Relaxed structures from a DFT study of interstitial H in amorphous Ga-Zn oxide (Ga:Zn = 1:5)

They can include metastable forms and reference structures, such as a clean host or a free molecule. Learned potentials proposed many of the starting structures, and made any amorphous part.

A periodic cell (Ga12HO78Zn60, charge +1), relaxed in HSE06:
151
Lattice="12.428 0 0 0 12.428 0 0 0 12.428" pbc="T T T"
Zn 2.934 1.656 0.058
O 5.852 7.685 0.107
Zn 4.797 9.381 0.123
O 3.241 3.595 0.37
O 0.169 8.139 0.424
O 9.836 3.436 0.635
Zn 5.906 5.666 0.56
O 0.645 11.573 0.597
O 6.283 3.61 0.665
Zn 2.69 11.472 0.659
Zn 6.579 12.176 0.743
Zn 7.554 7.832 1.012
O 8.699 11.755 1.08
Zn 8.06 2.755 1.175
Zn 9.509 5.383 1.336
Zn 1.973 4.676 1.362
O 0.082 4.902 1.371
Zn 0.182 9.85 1.361
Ga 9.232 10.063 1.397
O 7.743 5.998 1.623
O 2.318 6.913 1.625
O 3.835 10.127 1.642
O 2.558 0.768 1.757
Zn 4.726 3.536 1.933
Zn 0.323 6.833 1.917
Zn 11.259 3.532 1.973
Zn 0.658 0.507 2.06
O 10.85 10.071 2.186
O 5.155 5.39 2.435
Zn 2.74 8.73 2.449
O 8.003 9.179 2.417
O 6.327 12.328 2.647
O 12.261 2.169 2.805
Zn 8.347 0.176 2.855
O 8.087 2.152 3.004
Zn 3.504 6.13 3.034
O 1.099 9.522 3.122
Zn 4.889 11.046 3.074
O 10.102 4.622 3.203
O 2.491 4.444 3.27
Zn 6.865 5.573 3.388
Zn 3.314 1.119 3.543
O 11.741 7.055 3.452
O 4.731 2.556 3.627
Ga 11.109 10.93 3.77
O 0.113 12.113 3.803
Zn 6.36 1.562 3.897
Zn 0.989 3.333 3.933
O 3.549 7.799 3.956
Zn 11.211 1.195 4.134
Ga 7.597 9.053 4.135
O 9.746 12.146 4.112
Zn 8.921 3.382 4.315
Zn 1.803 11.041 4.267
O 3.569 11.806 4.259
Ga 11.108 5.656 4.398
O 6.868 7.322 4.369
O 5.984 9.947 4.405
Zn 0.049 8.447 4.554
Zn 3.541 3.671 4.805
Zn 5.187 8.173 4.832
O 2.228 2.142 4.904
O 7.535 4.589 4.971
O 12.363 4.45 5.181
O 11.271 9.852 5.205
O 7.125 0.63 5.436
O 10.157 2.164 5.396
Zn 8.269 6.882 5.643
Zn 2.594 8.17 5.618
Zn 6.354 11.384 5.623
O 10.13 6.432 5.712
O 8.543 8.992 5.686
O 1.879 9.924 5.848
O 0.924 7.309 5.949
Zn 9.001 0.58 5.984
O 3.144 4.736 6.422
Zn 1.22 5.396 6.45
Zn 11.512 3.162 6.481
O 4.295 7.854 6.549
Ga 9.96 9.849 6.473
Zn 1.999 1.478 6.647
Zn 7.095 4.392 6.845
Zn 4.476 6.134 7.231
O 9.184 11.37 7.25
O 5.976 10.71 7.353
O 1.172 12.316 7.382
Zn 9.888 5.82 7.477
O 7.849 6.286 7.471
Ga 1.873 10.659 7.46
O 0.6 2.596 7.695
O 10.418 4.066 7.736
Zn 0.274 7.727 7.727
O 7.717 2.754 7.754
Zn 4.893 9.182 7.849
O 3.601 1.517 7.95
O 5.436 4.668 7.937
O 11.01 9.091 7.869
Zn 3.805 3.556 7.97
Zn 4.585 12.169 8.051
O 0.43 5.857 8.225
Zn 12.218 0.9 8.312
O 10.305 1.326 8.305
O 3.503 10.56 8.361
Ga 9.368 2.876 8.563
Zn 7.447 11.043 8.573
Zn 6.545 1.801 8.849
O 1.182 9.39 8.763
Ga 7.175 7.219 8.928
O 5.377 7.633 8.968
Zn 0.555 4.112 9.096
Zn 9.937 12.057 9.052
O 6.018 0.056 9.321
H 11.227 6.292 9.265
O 10.272 6.504 9.289
Zn 9.783 8.425 9.334
O 7.939 8.878 9.315
Ga 11.975 9.999 9.329
Zn 2.506 1.707 9.548
O 2.635 3.734 9.57
O 11.864 11.782 9.601
Zn 6.052 4.726 9.879
Zn 2.775 9.861 10.107
O 5.689 2.887 10.152
O 8.579 11.449 10.215
O 9.116 3.421 10.316
O 7.44 5.997 10.284
O 11.053 9.14 10.58
O 11.929 3.75 10.704
Zn 9.227 5.379 10.662
Zn 4.859 7.325 10.816
Zn 5.028 11.963 10.931
O 1.631 1.284 11.093
Zn 7.81 9.849 11.119
Ga 3.079 4.578 11.158
O 4.703 5.434 11.194
O 3.351 8.458 11.292
O 3.297 11.243 11.279
Zn 0.074 0.169 11.412
Ga 10.511 2.825 11.39
O 1.657 5.682 11.512
O 10.756 1.044 11.607
Zn 9.041 0.2 11.758
Ga 6.007 2.3 11.82
Zn 12.207 5.225 11.876
O 6.209 10.649 11.94
O 10.374 6.09 12.131
Zn 10.803 7.992 12.071
Zn 1.956 7.48 12.153
O 4.814 0.994 12.271
O 7.538 1.347 12.267
O 8.975 8.876 12.418

A periodic cell (Ga12HO78Zn60, charge +1), relaxed in r2SCAN:
151
Lattice="12.428 0 0 0 12.428 0 0 0 12.428" pbc="T T T"
O 5.88 7.701 0.199
Zn 4.863 9.338 0.239
O 3.126 3.64 0.37
O 0.15 8.155 0.448
O 0.677 11.594 0.545
Zn 2.714 11.567 0.489
Zn 5.873 5.652 0.598
O 9.764 3.454 0.667
O 6.19 3.575 0.709
Zn 6.54 12.171 0.748
Zn 7.612 7.792 1.043
O 8.637 11.74 1.076
Zn 7.989 2.758 1.183
O 0.011 4.941 1.321
Zn 9.465 5.377 1.263
Zn 0.221 9.882 1.332
Ga 9.242 10.065 1.37
Zn 1.861 4.599 1.474
O 7.702 5.946 1.625
O 3.761 10.209 1.558
O 2.537 0.823 1.682
O 2.291 6.92 1.655
Zn 0.289 6.854 1.94
Zn 0.66 0.511 2.045
Zn 4.661 3.546 1.984
Zn 11.219 3.562 1.99
O 10.88 10.116 2.121
Zn 2.744 8.754 2.442
O 8.107 9.115 2.443
O 5.11 5.393 2.479
O 6.287 12.319 2.648
O 12.221 2.168 2.781
Zn 8.308 0.139 2.864
O 8.065 2.108 2.986
Zn 4.882 11.008 3.046
Zn 3.446 6.119 3.087
O 1.093 9.521 3.123
O 10.039 4.632 3.206
O 2.443 4.403 3.319
Zn 6.849 5.524 3.42
Zn 3.276 1.053 3.495
O 11.731 7.051 3.506
O 4.665 2.507 3.632
Ga 11.108 10.906 3.744
O 0.103 12.112 3.784
Zn 6.337 1.593 3.9
Zn 0.955 3.247 4.007
O 3.563 7.834 3.955
Zn 11.159 1.179 4.089
O 9.726 12.11 4.103
Ga 7.664 8.983 4.159
Zn 1.789 11.037 4.248
O 3.566 11.749 4.231
Zn 8.872 3.355 4.291
O 6.017 9.879 4.334
Ga 11.042 5.646 4.415
O 6.96 7.256 4.39
Zn 0.113 8.433 4.578
Zn 3.499 3.55 4.846
Zn 5.253 8.063 4.817
O 2.143 1.967 4.9
O 7.398 4.41 4.931
O 12.302 4.421 5.165
O 11.291 9.828 5.18
O 7.103 0.627 5.412
O 10.087 2.129 5.372
Zn 6.372 11.355 5.492
Zn 2.678 8.199 5.679
O 8.581 8.959 5.741
O 10.106 6.295 5.839
Zn 8.301 6.865 5.836
O 1.835 9.951 5.872
Zn 8.963 0.546 5.977
O 1.009 7.298 5.97
Zn 11.429 3.097 6.397
O 2.95 4.432 6.432
Zn 1.239 5.346 6.383
Ga 10.002 9.861 6.479
O 4.379 7.855 6.555
Zn 2.041 1.538 6.746
Zn 6.98 4.341 6.805
O 9.227 11.392 7.244
O 7.162 6.372 7.292
O 6.048 10.745 7.261
Zn 5.07 6.349 7.477
Ga 1.97 10.642 7.498
O 0.507 2.563 7.609
O 7.707 2.759 7.738
Zn 10.601 5.961 7.661
Zn 0.333 7.787 7.726
O 10.544 4.046 7.849
Zn 5.051 9.189 7.83
O 1.432 12.358 7.838
O 11.085 9.139 7.869
Zn 4.733 12.159 7.921
O 3.655 1.423 8.029
Zn 3.747 3.447 7.977
O 5.349 4.544 7.988
O 0.204 5.846 8.101
O 3.627 10.514 8.331
O 10.299 1.368 8.393
Zn 12.225 0.959 8.45
Ga 9.325 2.915 8.581
Zn 7.485 10.995 8.566
O 1.24 9.372 8.785
Zn 6.515 1.834 8.858
Zn 12.368 4.009 8.92
O 9.43 6.688 9.014
Ga 7.409 7.192 8.958
O 5.476 7.697 9.029
Zn 9.909 12.08 9.07
H 2.178 4.95 9.156
O 6.097 0.038 9.296
Zn 9.781 8.538 9.343
O 7.89 9.02 9.289
Ga 12.033 10.03 9.35
O 2.638 4.166 9.499
Zn 2.522 0.615 9.56
O 11.833 11.806 9.646
Zn 5.954 4.716 9.911
Zn 2.91 9.805 10.063
O 5.61 2.871 10.177
O 9.046 3.489 10.323
O 8.597 11.461 10.266
O 7.253 6.019 10.407
Zn 9.125 5.478 10.581
O 11.112 9.118 10.571
O 11.871 3.757 10.741
Zn 5.006 7.37 10.853
O 3.139 11.525 10.921
Zn 5.056 11.982 10.867
O 1.532 1.396 10.968
Zn 7.767 9.869 11.118
Ga 3.016 4.737 11.265
O 4.672 5.499 11.308
Zn 0.015 0.267 11.445
Ga 10.418 2.876 11.421
O 1.581 5.859 11.412
O 3.422 8.536 11.365
O 10.702 1.097 11.67
Zn 9.003 0.222 11.773
Ga 5.92 2.28 11.843
Zn 12.188 5.312 11.807
O 6.139 10.666 11.923
O 10.327 6.109 12.05
Zn 10.795 8 12.063
O 4.71 0.959 12.246
Zn 1.971 7.572 12.198
O 7.471 1.342 12.274
Zn 2.827 1.729 12.37
O 8.958 8.877 12.388

A periodic cell (Ga12HO78Zn60, charge +1), relaxed in HSE06:
151
Lattice="12.428 0 0 0 12.428 0 0 0 12.428" pbc="T T T"
O 5.881 7.708 0.196
Zn 4.861 9.344 0.228
O 3.119 3.651 0.367
O 0.148 8.163 0.451
O 0.672 11.589 0.547
Zn 2.709 11.566 0.494
Zn 5.88 5.658 0.603
O 9.767 3.453 0.662
O 6.193 3.573 0.717
Zn 6.55 12.171 0.749
Zn 7.611 7.799 1.04
O 8.645 11.736 1.079
Zn 7.992 2.752 1.182
O 0.011 4.944 1.322
Zn 9.467 5.376 1.259
Zn 0.21 9.884 1.347
Ga 9.242 10.064 1.378
Zn 1.87 4.633 1.47
O 7.71 5.955 1.624
O 3.76 10.197 1.556
O 2.533 0.822 1.675
O 2.287 6.914 1.655
Zn 0.28 6.858 1.937
Zn 0.66 0.512 2.044
Zn 4.666 3.551 1.992
Zn 11.222 3.564 1.985
O 10.872 10.115 2.134
O 8.112 9.113 2.445
O 5.113 5.396 2.478
Zn 2.743 8.749 2.451
O 6.288 12.31 2.645
O 12.217 2.169 2.78
Zn 8.308 0.139 2.863
O 8.066 2.104 2.983
Zn 4.88 11.004 3.046
Zn 3.453 6.124 3.084
O 1.094 9.512 3.129
O 10.043 4.629 3.204
O 2.447 4.407 3.315
Zn 6.853 5.534 3.421
Zn 3.272 1.053 3.493
O 11.732 7.043 3.512
O 4.666 2.499 3.63
Ga 11.113 10.906 3.748
O 0.102 12.108 3.778
Zn 6.338 1.581 3.893
Zn 0.957 3.251 3.998
O 3.571 7.833 3.957
Zn 11.156 1.173 4.077
O 9.732 12.106 4.097
Ga 7.666 8.976 4.153
O 3.558 11.747 4.218
Zn 8.87 3.354 4.288
O 6.031 9.88 4.331
Zn 1.784 11.029 4.258
Ga 11.038 5.642 4.413
O 6.961 7.261 4.396
Zn 0.104 8.426 4.583
Zn 3.488 3.539 4.838
Zn 5.255 8.079 4.82
O 2.136 1.965 4.897
O 7.396 4.408 4.929
O 12.299 4.421 5.159
O 11.295 9.836 5.183
O 7.109 0.615 5.401
O 10.096 2.126 5.366
Zn 6.381 11.344 5.506
Zn 2.686 8.203 5.678
O 8.596 8.964 5.724
O 10.098 6.28 5.833
Zn 8.301 6.877 5.843
O 1.847 9.955 5.886
Zn 8.967 0.545 5.964
O 1.02 7.303 5.976
Zn 11.424 3.103 6.396
O 2.94 4.419 6.429
Zn 1.235 5.347 6.38
Ga 10.006 9.864 6.474
O 4.386 7.857 6.554
Zn 2.034 1.547 6.75
Zn 6.986 4.338 6.806
O 9.228 11.387 7.238
O 7.169 6.376 7.301
O 6.04 10.743 7.268
Zn 5.091 6.362 7.488
Ga 1.967 10.643 7.507
O 0.497 2.557 7.608
O 7.71 2.76 7.749
Zn 10.596 5.95 7.655
Zn 0.357 7.783 7.735
Zn 5.039 9.188 7.834
O 1.427 12.354 7.838
O 10.542 4.039 7.851
O 11.082 9.141 7.863
Zn 4.725 12.155 7.931
O 3.648 1.428 8.027
Zn 3.742 3.463 7.979
O 5.351 4.547 7.984
O 0.199 5.848 8.1
O 3.619 10.514 8.337
Zn 12.215 0.948 8.437
O 10.295 1.364 8.391
Ga 9.328 2.908 8.581
Zn 7.482 10.993 8.566
O 1.234 9.376 8.787
Zn 6.512 1.842 8.873
Zn 12.357 4.005 8.915
O 9.426 6.683 9.006
Ga 7.41 7.192 8.967
O 5.481 7.7 9.036
Zn 9.912 12.073 9.061
H 2.17 4.953 9.171
O 6.09 0.043 9.291
Zn 9.781 8.528 9.324
O 7.892 9.017 9.295
Ga 12.024 10.021 9.343
O 2.646 4.181 9.506
Zn 2.516 0.618 9.561
O 11.828 11.791 9.639
Zn 5.948 4.723 9.908
Zn 2.9 9.815 10.072
O 5.627 2.878 10.193
O 9.057 3.485 10.318
O 8.595 11.47 10.26
O 7.256 6.018 10.404
Zn 9.127 5.476 10.574
O 11.116 9.093 10.553
O 11.866 3.756 10.738
Zn 4.996 7.367 10.857
O 3.143 11.53 10.924
Zn 5.062 11.991 10.876
O 1.527 1.39 10.97
Zn 7.778 9.877 11.119
Ga 3.02 4.742 11.267
O 4.672 5.5 11.309
Zn 0.012 0.259 11.444
Ga 10.419 2.874 11.419
O 1.583 5.855 11.416
O 3.415 8.536 11.362
O 10.699 1.099 11.664
Zn 9.003 0.221 11.776
Zn 12.187 5.301 11.809
Ga 5.921 2.284 11.855
O 6.141 10.671 11.923
O 10.328 6.111 12.047
Zn 10.796 8.001 12.06
O 4.708 0.972 12.241
Zn 1.963 7.567 12.197
O 7.468 1.34 12.277
Zn 2.822 1.742 12.371
O 8.965 8.888 12.395

A periodic cell (Ga12HO78Zn60, charge +1), relaxed in r2SCAN:
151
Lattice="12.428 0 0 0 12.428 0 0 0 12.428" pbc="T T T"
Zn 2.909 1.652 0.054
O 5.838 7.69 0.172
Zn 4.796 9.357 0.166
O 3.167 3.607 0.373
O 0.131 8.106 0.429
O 9.802 3.465 0.599
Zn 5.878 5.666 0.562
O 0.616 11.578 0.588
O 6.256 3.608 0.661
Zn 2.67 11.46 0.662
Zn 6.56 12.179 0.746
Zn 7.553 7.833 1.038
O 8.697 11.758 1.075
Zn 8.037 2.76 1.171
O 0.008 4.902 1.24
Zn 9.452 5.378 1.236
Zn 0.193 9.832 1.334
Zn 1.878 4.603 1.408
Ga 9.243 10.065 1.388
O 7.712 5.984 1.62
O 2.271 6.863 1.618
O 3.804 10.119 1.649
O 2.523 0.753 1.746
Zn 4.698 3.528 1.91
Zn 0.265 6.804 1.92
Zn 11.219 3.543 1.955
Zn 0.623 0.502 2.064
O 10.869 10.071 2.17
O 5.119 5.371 2.446
Zn 2.74 8.683 2.446
O 8.051 9.158 2.441
O 6.316 12.309 2.651
O 12.197 2.16 2.79
Zn 8.329 0.141 2.865
O 8.098 2.117 2.977
Zn 3.453 6.078 3.057
O 1.103 9.505 3.11
Zn 4.914 10.987 3.072
O 10.045 4.611 3.18
O 2.39 4.413 3.281
Zn 6.85 5.535 3.398
Zn 3.307 1.044 3.52
O 11.747 7.004 3.515
O 4.684 2.516 3.583
Ga 11.121 10.92 3.764
O 0.12 12.113 3.818
Zn 6.352 1.592 3.877
Zn 0.932 3.263 3.979
O 3.564 7.764 3.959
O 9.752 12.144 4.12
Zn 11.184 1.199 4.157
Ga 7.656 8.991 4.168
Zn 8.89 3.351 4.303
Zn 1.813 11.02 4.261
O 3.595 11.748 4.266
Ga 11.031 5.607 4.414
O 6.952 7.259 4.388
O 6.023 9.89 4.394
Zn 0.108 8.435 4.552
Zn 3.502 3.585 4.766
Zn 5.243 8.075 4.819
O 2.164 2.022 4.857
O 7.4 4.412 4.913
O 12.275 4.385 5.202
O 11.294 9.821 5.185
O 7.12 0.632 5.393
O 10.126 2.176 5.45
Zn 6.329 11.388 5.55
Zn 2.673 8.155 5.667
O 8.609 8.928 5.729
Zn 8.302 6.863 5.829
O 10.071 6.173 5.859
O 1.874 9.901 5.853
Zn 8.975 0.546 5.97
O 0.975 7.304 5.959
O 2.959 4.55 6.321
Zn 1.217 5.379 6.322
Zn 11.483 3.104 6.535
Ga 10.002 9.861 6.481
Zn 1.988 1.48 6.646
O 4.373 7.905 6.564
Zn 6.939 4.373 6.768
O 9.219 11.39 7.233
O 7.168 6.39 7.297
O 5.979 10.801 7.319
O 1.161 12.325 7.415
Zn 5.089 6.415 7.475
Ga 1.903 10.678 7.454
O 0.571 2.618 7.714
O 7.605 2.737 7.695
Zn 10.652 6.034 7.673
Zn 0.396 7.802 7.739
Zn 3.672 3.644 7.875
O 11.063 9.127 7.875
Zn 4.964 9.247 7.864
O 3.595 1.519 7.952
O 10.444 4.059 8.004
O 5.334 4.595 7.97
Zn 4.592 12.19 8.022
O 0.194 5.849 8.085
O 10.281 1.372 8.346
Zn 12.238 0.934 8.395
O 3.52 10.577 8.375
Ga 9.168 2.794 8.598
Zn 7.419 11.025 8.614
Zn 6.381 1.824 8.807
O 1.212 9.382 8.769
H 10.956 4.04 8.862
O 9.438 6.697 9.014
Ga 7.393 7.223 8.963
O 5.472 7.74 9.027
Zn 9.921 12.062 9.035
Zn 0.747 4.189 9.096
O 7.885 9.04 9.306
Ga 12.008 10.034 9.335
O 5.992 0.058 9.358
Zn 9.767 8.551 9.358
Zn 2.569 1.671 9.567
O 2.618 3.749 9.572
O 11.857 11.82 9.624
Zn 5.944 4.717 9.891
Zn 2.819 9.847 10.116
O 5.585 2.875 10.17
O 8.586 11.503 10.244
O 8.975 3.44 10.317
O 11.729 3.889 10.441
O 7.243 6.018 10.385
Zn 9.098 5.467 10.56
O 11.083 9.171 10.59
Zn 4.942 7.354 10.828
Zn 4.972 11.966 10.935
O 1.581 1.386 11.081
Zn 7.773 9.896 11.133
Ga 3.028 4.617 11.179
O 4.636 5.472 11.243
Ga 10.439 2.884 11.338
O 1.565 5.734 11.329
O 3.361 8.459 11.325
O 3.208 11.311 11.251
Zn 0.069 0.202 11.426
O 10.764 1.12 11.602
Zn 12.137 5.287 11.744
Zn 9.059 0.235 11.771
Ga 5.987 2.286 11.818
O 10.306 6.104 12.015
O 6.163 10.661 11.952
Zn 1.945 7.462 12.149
Zn 10.77 7.999 12.051
O 4.784 0.989 12.303
O 7.523 1.344 12.271
O 8.953 8.883 12.402

A periodic cell (Ga12HO78Zn60, charge +1), relaxed in HSE06:
151
Lattice="12.428 0 0 0 12.428 0 0 0 12.428" pbc="T T T"
Zn 2.904 1.661 0.056
O 5.84 7.699 0.167
Zn 4.791 9.365 0.156
O 3.157 3.616 0.367
O 0.129 8.113 0.434
O 9.803 3.466 0.595
Zn 5.881 5.674 0.569
O 0.614 11.574 0.586
O 6.255 3.605 0.671
Zn 2.67 11.458 0.666
Zn 6.57 12.18 0.746
Zn 7.554 7.838 1.034
O 8.704 11.755 1.076
Zn 8.037 2.757 1.17
O 0.007 4.905 1.243
Zn 9.454 5.38 1.238
Zn 0.182 9.836 1.346
Zn 1.884 4.633 1.404
Ga 9.242 10.065 1.395
O 7.716 5.992 1.619
O 2.267 6.858 1.62
O 3.804 10.109 1.65
O 2.52 0.754 1.741
Zn 4.7 3.534 1.922
Zn 0.258 6.808 1.92
Zn 11.22 3.545 1.951
Zn 0.625 0.501 2.061
O 10.862 10.074 2.179
O 5.121 5.375 2.447
O 8.062 9.154 2.445
Zn 2.74 8.681 2.456
O 6.318 12.304 2.648
O 12.194 2.162 2.787
Zn 8.332 0.145 2.862
O 8.099 2.116 2.977
Zn 3.457 6.084 3.056
O 1.102 9.496 3.115
Zn 4.913 10.985 3.072
O 10.049 4.611 3.178
O 2.398 4.414 3.276
Zn 6.852 5.546 3.4
Zn 3.303 1.044 3.518
O 11.746 6.996 3.52
O 4.686 2.508 3.585
Ga 11.124 10.921 3.766
O 0.118 12.108 3.809
Zn 6.353 1.579 3.873
Zn 0.936 3.267 3.97
O 3.571 7.765 3.96
Zn 11.182 1.193 4.143
O 9.757 12.141 4.115
Ga 7.659 8.984 4.163
Zn 8.888 3.353 4.301
Zn 1.808 11.012 4.27
O 3.59 11.746 4.253
Ga 11.026 5.603 4.413
O 6.951 7.264 4.395
O 6.041 9.894 4.391
Zn 0.099 8.428 4.556
Zn 3.491 3.573 4.763
Zn 5.245 8.096 4.821
O 2.155 2.019 4.855
O 7.404 4.417 4.916
O 12.273 4.385 5.194
O 11.295 9.827 5.185
O 7.128 0.624 5.389
O 10.138 2.173 5.444
Zn 6.343 11.379 5.564
Zn 2.68 8.161 5.665
O 8.623 8.93 5.713
Zn 8.3 6.87 5.835
O 10.067 6.164 5.855
O 1.884 9.905 5.865
Zn 8.982 0.545 5.96
O 0.985 7.311 5.963
O 2.95 4.543 6.317
Zn 1.213 5.383 6.313
Zn 11.486 3.11 6.532
Ga 10.006 9.862 6.475
O 4.377 7.906 6.562
Zn 1.984 1.485 6.652
Zn 6.947 4.37 6.774
O 9.222 11.383 7.225
O 7.175 6.393 7.307
O 5.972 10.797 7.324
O 1.157 12.322 7.413
Zn 5.109 6.427 7.483
Ga 1.896 10.68 7.462
O 0.568 2.611 7.719
O 7.607 2.739 7.71
Zn 10.645 6.014 7.669
Zn 0.415 7.797 7.746
O 3.595 1.524 7.945
Zn 3.67 3.659 7.873
O 11.06 9.133 7.869
Zn 4.951 9.245 7.865
O 10.45 4.045 8.011
O 5.335 4.599 7.965
Zn 4.583 12.184 8.029
O 0.19 5.85 8.082
O 10.271 1.364 8.338
Zn 12.224 0.923 8.381
O 3.509 10.575 8.379
Ga 9.171 2.788 8.6
Zn 7.41 11.022 8.618
Zn 6.371 1.834 8.819
O 1.204 9.388 8.771
H 10.96 4.022 8.863
O 9.437 6.689 9.009
Ga 7.392 7.221 8.973
O 5.475 7.742 9.032
Zn 9.919 12.054 9.025
Zn 0.742 4.193 9.098
Zn 9.768 8.539 9.335
O 7.887 9.035 9.311
Ga 12 10.026 9.331
O 5.981 0.062 9.351
Zn 2.563 1.695 9.559
O 2.617 3.76 9.573
O 11.848 11.805 9.619
Zn 5.936 4.723 9.889
Zn 2.814 9.85 10.123
O 5.598 2.881 10.187
O 8.582 11.51 10.239
O 8.986 3.436 10.311
O 11.726 3.888 10.445
O 7.245 6.016 10.384
Zn 9.1 5.466 10.557
O 11.084 9.146 10.572
Zn 4.933 7.351 10.832
Zn 4.981 11.971 10.948
O 1.587 1.374 11.073
Zn 7.784 9.901 11.134
Ga 3.026 4.62 11.18
O 4.63 5.472 11.242
Ga 10.438 2.884 11.338
O 1.565 5.731 11.332
O 3.353 8.454 11.322
O 3.222 11.299 11.262
Zn 0.069 0.202 11.423
O 10.761 1.125 11.596
Zn 12.134 5.28 11.749
Zn 9.058 0.235 11.772
Ga 5.985 2.29 11.831
O 10.305 6.106 12.017
Zn 10.77 8.001 12.049
O 6.169 10.663 11.955
Zn 1.936 7.459 12.149
O 4.781 1 12.3
O 7.52 1.345 12.274
O 8.959 8.893 12.409

A periodic cell (Ga12HO78Zn60, charge -1), relaxed in r2SCAN:
151
Lattice="12.428 0 0 0 12.428 0 0 0 12.428" pbc="T T T"
Zn 2.937 1.668 0.071
O 5.763 7.724 0.141
Zn 4.709 9.442 0.064
O 3.16 3.608 0.367
O 0.096 8.104 0.441
Zn 5.883 5.679 0.518
O 9.779 3.491 0.648
O 6.25 3.619 0.63
O 0.636 11.563 0.629
Zn 2.681 11.476 0.717
Zn 6.592 12.144 0.734
Zn 7.495 7.869 0.962
O 8.699 11.744 1.051
Zn 8.022 2.767 1.163
Zn 9.436 5.415 1.244
Zn 1.881 4.732 1.339
Zn 0.196 9.82 1.349
O 12.406 4.974 1.377
Ga 9.239 10.054 1.368
O 7.687 6.031 1.594
O 2.501 0.776 1.746
O 2.247 6.939 1.684
O 3.85 10.138 1.689
Zn 4.644 3.571 1.852
Zn 11.199 3.574 2.007
Zn 0.24 6.888 2.017
Zn 0.599 0.519 2.084
O 10.856 9.997 2.164
O 5.114 5.402 2.402
O 8.011 9.158 2.39
Zn 2.761 8.745 2.499
O 6.326 12.328 2.63
O 12.136 2.146 2.815
Zn 8.326 0.151 2.856
O 8.093 2.129 2.962
Zn 3.467 6.114 3.064
O 1.071 9.494 3.132
O 2.419 4.43 3.223
O 10.019 4.694 3.173
Zn 4.953 11.014 3.156
Zn 6.819 5.58 3.39
Zn 3.301 1.048 3.511
O 4.653 2.528 3.495
O 11.721 7.109 3.608
Ga 11.13 10.884 3.736
Zn 6.321 1.637 3.831
O 0.103 12.104 3.813
Zn 0.944 3.279 3.905
O 3.647 7.8 3.961
O 9.743 12.08 4.032
Ga 7.673 8.999 4.128
Zn 11.062 1.157 4.153
O 3.541 11.749 4.245
Zn 8.866 3.425 4.253
Zn 1.778 11.022 4.256
Ga 11.032 5.652 4.433
O 6.959 7.283 4.407
O 6.116 9.983 4.461
Zn 3.523 3.583 4.717
Zn 0.105 8.485 4.732
O 2.158 2.041 4.822
O 7.318 4.387 4.877
Zn 5.285 8.19 4.88
O 12.31 4.405 5.128
O 11.239 9.909 5.269
O 6.928 0.831 5.448
O 10.064 2.248 5.394
Zn 2.702 8.074 5.661
O 8.616 8.971 5.696
Zn 6.669 11.416 5.707
O 1.845 9.817 5.797
O 10.026 6.111 5.864
Zn 8.326 6.913 5.866
O 1.042 7.227 5.983
Zn 8.673 1.096 6.282
O 3.057 4.535 6.283
Zn 1.278 5.284 6.338
Ga 9.789 10.22 6.373
Zn 11.464 3.183 6.472
Zn 1.939 1.426 6.59
O 4.388 7.872 6.581
Zn 7.008 4.34 6.767
O 8.617 11.591 6.937
O 7.168 6.371 7.301
O 5.855 10.774 7.318
O 1.083 12.238 7.277
Ga 1.84 10.606 7.401
Zn 5.119 6.361 7.457
O 0.541 2.499 7.658
O 7.804 2.659 7.656
Zn 10.711 6.004 7.713
Zn 0.429 7.59 7.819
H 11.236 7.812 7.755
O 3.527 1.48 7.902
Zn 3.662 3.621 7.877
O 10.543 4.087 7.886
Zn 4.911 9.216 7.908
O 5.376 4.527 7.952
Zn 4.543 12.189 7.958
O 0.415 5.641 8.101
O 10.554 10.188 8.085
O 10.234 1.258 8.244
Zn 12.196 0.833 8.327
O 3.438 10.567 8.379
Ga 9.418 2.894 8.597
Zn 7.331 11.033 8.599
O 1.122 9.366 8.713
Zn 6.547 1.799 8.794
Zn 9.876 11.931 8.901
O 9.36 6.7 9.024
Ga 7.4 7.201 8.994
O 5.459 7.693 9.03
Zn 0.46 3.978 9.077
Zn 9.8 8.572 9.108
O 5.962 0.071 9.305
O 7.86 9.046 9.264
Ga 11.991 10.123 9.35
Zn 2.525 1.668 9.528
O 2.573 3.699 9.554
O 11.969 11.892 9.746
Zn 5.945 4.704 9.877
O 5.703 2.842 10.126
Zn 2.752 9.834 10.093
O 8.568 11.532 10.212
O 9.079 3.437 10.327
O 7.229 5.993 10.433
O 11.144 8.989 10.434
Zn 9.114 5.455 10.546
O 11.946 3.701 10.758
Zn 4.884 7.326 10.818
Zn 5.005 11.975 10.909
O 1.693 1.246 11.095
Ga 2.993 4.571 11.134
Zn 7.807 9.891 11.073
O 4.608 5.43 11.196
O 3.281 8.394 11.251
Ga 10.472 2.861 11.433
O 3.369 11.103 11.379
Zn 0.083 0.233 11.482
O 1.593 5.685 11.555
Zn 9.065 0.22 11.736
O 10.765 1.1 11.748
Ga 6.007 2.279 11.801
Zn 12.135 5.268 11.847
O 6.206 10.661 11.919
O 10.31 6.092 12.015
Zn 10.763 7.991 11.98
Zn 1.909 7.489 12.201
O 4.793 0.99 12.268
O 7.536 1.341 12.267
O 8.963 8.887 12.365
